Relaxed crystal structures

Zn2SiO4 (P21/c), relaxed in r2SCAN:
{"group": "P2_1/c", "cell": {"a": 6.023, "b": 4.782, "c": 10.351, "beta": 92.75}, "sites": [["Zn", "2a", 0, 0, 0], ["Zn", "2b", 0.5, 0, 0], ["Zn", "4e", 0.2273, 0.9802, 0.2836], ["Si", "4e", 0.2641, 0.4277, 0.0966], ["O", "4e", 0.2529, 0.7662, 0.0933], ["O", "4e", 0.238, 0.219, 0.4507], ["O", "4e", 0.0586, 0.2801, 0.1715], ["O", "4e", 0.4943, 0.2891, 0.156]]}
